Relaxed structures from a DFT study of interstitial F at the asymmetric 52.2° grain boundary (3 -4 0)/(2 -11 10) (Σ75) in bcc Mo

They can include metastable forms and reference structures, such as a clean host or a free molecule. Learned potentials proposed many of the starting structures, and made any amorphous part.

The boundary with its guest (F2Mo294), relaxed in r2SCAN:
296
Lattice="9.4523 0 0.0003 -3.1508 15.7539 0.0057 2.8405 -0.9854 31.4606" pbc="T T T"
Mo -1.575 7.877 0
Mo 1.573 7.878 0.004
Mo 0.029 5.667 0.31
Mo 3.176 5.671 0.297
Mo 6.33 5.667 0.293
Mo 1.611 3.46 0.608
Mo 4.761 3.458 0.608
Mo 7.914 3.458 0.611
Mo 0.014 1.249 0.933
Mo 3.169 1.247 0.931
Mo 6.312 1.25 0.933
Mo -1.593 14.809 1.273
Mo 1.554 14.809 1.285
Mo 4.702 14.811 1.276
Mo -0.043 12.626 1.598
Mo 3.104 12.62 1.603
Mo 6.257 12.623 1.589
Mo -1.619 10.407 1.895
Mo 1.535 10.409 1.913
Mo 4.682 10.415 1.897
Mo 0.005 8.18 2.205
Mo 3.149 8.182 2.211
Mo 6.292 8.182 2.2
Mo 1.614 5.975 2.528
Mo 4.765 5.984 2.51
Mo 7.923 5.979 2.513
Mo 0.06 3.791 2.806
Mo 3.209 3.796 2.793
Mo 6.365 3.797 2.795
Mo 1.618 1.561 3.098
Mo 4.768 1.553 3.112
Mo 7.906 1.552 3.121
Mo -0.043 15.102 3.532
Mo 3.095 15.11 3.536
Mo 6.254 15.109 3.501
Mo -1.653 12.947 3.808
Mo 1.491 12.977 3.845
Mo 4.644 12.968 3.819
Mo 3.066 10.732 4.089
Mo -0.083 10.757 4.071
Mo 6.213 10.756 4.071
Mo 1.596 8.464 4.403
Mo 4.7 8.506 4.394
Mo 7.847 8.48 4.353
Mo 6.386 6.252 4.738
Mo 0.084 6.246 4.809
Mo 3.231 6.27 4.754
Mo 1.712 4.096 5.03
Mo 4.863 4.082 4.978
Mo 8.015 4.101 5.023
Mo 0.133 1.88 5.179
Mo 3.277 1.888 5.187
Mo 6.406 1.895 5.207
Mo -1.736 15.409 5.745
Mo 4.512 15.377 5.871
Mo 1.384 15.391 6.039
Mo 2.908 13.24 6.126
Mo 6.103 13.325 6.116
Mo 1.398 11.021 6.218
Mo 4.551 11.107 6.218
Mo 7.671 11.078 6.234
Mo -0.232 13.261 6.162
Mo -0.088 8.78 6.359
Mo 6.267 8.775 6.437
Mo 3.168 8.773 6.583
Mo 4.876 6.529 6.818
Mo 8.213 1.917 7.236
Mo 3.46 4.29 7.222
Mo 8.108 6.56 7.163
Mo 1.978 1.908 7.285
Mo 5.129 2.181 7.348
Mo 0.285 4.189 7.274
Mo 6.654 4.384 7.27
Mo 1.799 6.382 7.284
Mo 1.166 8.826 8.411
Mo 7.866 9.478 8.454
Mo 5.27 10.239 8.482
Mo 2.681 11.079 8.475
Mo -0.011 11.714 8.528
Mo 6.816 12.426 8.537
Mo 4.22 13.262 8.519
Mo 1.511 13.946 8.61
Mo -1.123 14.721 8.619
F 5.278 7.189 8.803
Mo 5.704 15.438 8.754
Mo 6.19 0.347 8.973
Mo 3.48 1.066 9.241
Mo 0.716 1.954 9.432
Mo 7.578 2.748 9.476
Mo 4.972 3.422 9.581
Mo 2.313 4.134 9.582
Mo 9.152 4.953 9.695
Mo 6.627 5.641 9.805
Mo 3.831 6.231 9.947
Mo 1.411 6.998 10.168
Mo 8.31 7.782 10.257
Mo 5.696 8.587 10.408
Mo 3.081 9.3 10.475
Mo 0.46 10.054 10.619
Mo 7.291 10.769 10.685
Mo 4.664 11.52 10.722
Mo 2.035 12.266 10.786
Mo -0.612 12.987 10.836
Mo 6.216 13.719 10.899
Mo 3.575 14.444 10.999
Mo 0.914 15.136 11.13
Mo 1.409 0.118 11.272
Mo 8.206 0.85 11.383
Mo 5.581 1.585 11.497
Mo 2.936 2.315 11.631
Mo 9.753 3.076 11.75
Mo 7.127 3.818 11.826
Mo 4.49 4.551 11.91
Mo 1.863 5.244 12.076
Mo 8.722 6.008 12.189
Mo 6.123 6.742 12.275
Mo 3.516 7.48 12.384
Mo 0.91 8.224 12.538
Mo 7.755 8.979 12.644
Mo 5.146 9.717 12.738
Mo 2.541 10.454 12.821
Mo -0.095 11.205 12.92
Mo 6.726 11.947 13.005
Mo 4.101 12.67 13.086
Mo 1.466 13.395 13.182
Mo -1.177 14.131 13.28
Mo 5.63 14.851 13.382
Mo 6.139 -0.178 13.489
Mo 3.508 0.553 13.603
Mo 10.312 1.28 13.715
Mo 7.676 2.013 13.823
Mo 5.054 2.748 13.931
Mo 2.427 3.481 14.039
Mo 9.239 4.216 14.151
Mo 6.622 4.956 14.25
Mo 4.016 5.695 14.353
Mo 1.405 6.434 14.481
Mo 8.237 7.173 14.585
Mo 5.625 7.916 14.691
Mo 3.024 8.66 14.8
Mo 0.408 9.406 14.914
Mo 7.232 10.147 15.02
Mo 4.611 10.885 15.118
Mo 1.993 11.618 15.215
Mo -0.64 12.353 15.317
Mo 6.18 13.086 15.42
Mo 3.546 13.813 15.523
Mo 0.912 14.539 15.626
Mo 1.421 -0.487 15.73
Mo 8.231 0.241 15.835
Mo 5.597 0.967 15.938
Mo 2.964 1.694 16.041
Mo 9.783 2.427 16.144
Mo 7.15 3.162 16.246
Mo 4.532 3.896 16.343
Mo 1.911 4.633 16.441
Mo 8.735 5.374 16.547
Mo 6.12 6.121 16.661
Mo 3.518 6.864 16.77
Mo 0.906 7.607 16.875
Mo 7.738 8.346 16.98
Mo 5.127 9.085 17.108
Mo 2.521 9.824 17.211
Mo -0.096 10.564 17.31
Mo 6.716 11.299 17.422
Mo 4.089 12.032 17.529
Mo 1.467 12.767 17.637
Mo -1.169 13.5 17.746
Mo 5.635 14.227 17.858
Mo 3.004 14.959 17.972
Mo 3.513 -0.071 18.079
Mo 10.32 0.649 18.181
Mo 7.677 1.385 18.279
Mo 5.042 2.11 18.375
Mo 2.417 2.833 18.456
Mo 9.238 3.575 18.541
Mo 6.602 4.326 18.64
Mo 3.997 5.063 18.722
Mo 1.388 5.802 18.817
Mo 8.233 6.556 18.923
Mo 5.627 7.3 19.077
Mo 3.02 8.038 19.186
Mo 0.421 8.772 19.272
Mo 7.28 9.536 19.385
Mo 4.653 10.229 19.551
Mo 2.016 10.962 19.635
Mo -0.61 11.704 19.711
Mo 6.207 12.465 19.829
Mo 3.562 13.195 19.964
Mo 0.937 13.93 20.078
Mo 7.734 14.662 20.189
Mo 8.229 -0.356 20.331
Mo 5.568 0.336 20.462
Mo 2.927 1.061 20.562
Mo 9.756 1.793 20.625
Mo 7.108 2.514 20.675
Mo 4.479 3.26 20.739
Mo 1.852 4.011 20.776
Mo 8.683 4.726 20.841
Mo 6.062 5.48 20.986
Mo 3.447 6.193 21.053
Mo 0.833 6.998 21.204
Mo 7.732 7.782 21.292
Mo 5.312 8.549 21.514
Mo 2.517 9.139 21.656
Mo -0.009 9.827 21.766
Mo 6.83 10.646 21.879
Mo 4.171 11.358 21.88
Mo 1.565 12.032 21.985
Mo 8.427 12.826 22.029
Mo 5.664 13.714 22.22
Mo 2.953 14.433 22.487
Mo 3.439 -0.658 22.707
F 3.864 7.579 22.663
Mo 10.266 0.059 22.842
Mo 7.632 0.834 22.85
Mo 4.923 1.518 22.942
Mo 2.327 2.354 22.924
Mo 9.154 3.066 22.933
Mo 6.462 3.701 22.986
Mo 3.873 4.541 22.979
Mo 1.277 5.302 23.007
Mo 7.977 5.954 23.05
Mo 4.015 12.599 24.113
Mo 7.345 8.398 24.177
Mo 2.49 10.396 24.191
Mo 5.684 10.49 24.239
Mo 8.859 10.592 24.187
Mo 0.93 12.864 24.225
Mo 7.165 12.872 24.176
Mo 1.036 8.22 24.298
Mo 4.267 8.251 24.642
Mo 5.976 6.007 24.878
Mo 2.876 6.005 25.024
Mo 9.231 6 25.102
Mo 1.472 3.702 25.227
Mo 4.592 3.673 25.243
Mo 7.745 3.759 25.243
Mo 3.04 1.455 25.345
Mo 6.235 1.54 25.335
Mo 9.375 1.519 25.299
Mo 7.759 -0.611 25.422
Mo 4.631 -0.597 25.59
Mo 10.879 -0.629 25.716
Mo 2.737 12.885 26.254
Mo 5.866 12.892 26.274
Mo 9.01 12.9 26.282
Mo 1.128 10.679 26.438
Mo 7.431 10.684 26.431
Mo 4.28 10.698 26.483
Mo 2.757 8.528 26.723
Mo 5.912 8.51 26.707
Mo 9.059 8.534 26.651
Mo 1.296 6.3 27.108
Mo 4.443 6.274 27.067
Mo 7.547 6.316 27.058
Mo 2.93 4.024 27.39
Mo 6.077 4.048 27.371
Mo 9.226 4.024 27.39
Mo 4.499 1.812 27.642
Mo 7.652 1.803 27.616
Mo 10.796 1.833 27.653
Mo 6.048 -0.33 27.925
Mo 9.186 -0.322 27.929
Mo 2.889 -0.329 27.96
Mo 1.237 13.228 28.34
Mo 4.375 13.227 28.349
Mo 7.525 13.219 28.363
Mo 2.778 10.983 28.666
Mo 5.934 10.984 28.668
Mo 9.083 10.989 28.655
Mo 1.221 8.801 28.948
Mo 7.529 8.805 28.932
Mo 4.379 8.796 28.951
Mo 5.994 6.599 29.25
Mo 2.851 6.598 29.261
Mo 9.138 6.6 29.256
Mo 7.608 4.372 29.548
Mo 4.461 4.365 29.563
Mo 10.762 4.373 29.566
Mo 2.886 2.157 29.872
Mo 6.039 2.16 29.858
Mo 9.186 2.154 29.862
Mo 4.441 -0.031 30.185
Mo 7.589 -0.029 30.176
Mo 10.736 -0.029 30.188
Mo 2.831 13.53 30.528
Mo 5.974 13.533 30.53
Mo 9.13 13.531 30.528
Mo 1.229 11.322 30.85
Mo 4.382 11.322 30.853
Mo 7.533 11.32 30.852
Mo 2.813 9.113 31.168
Mo 5.967 9.109 31.163
Mo 9.115 9.113 31.151
Mo 7.57 6.902 31.457
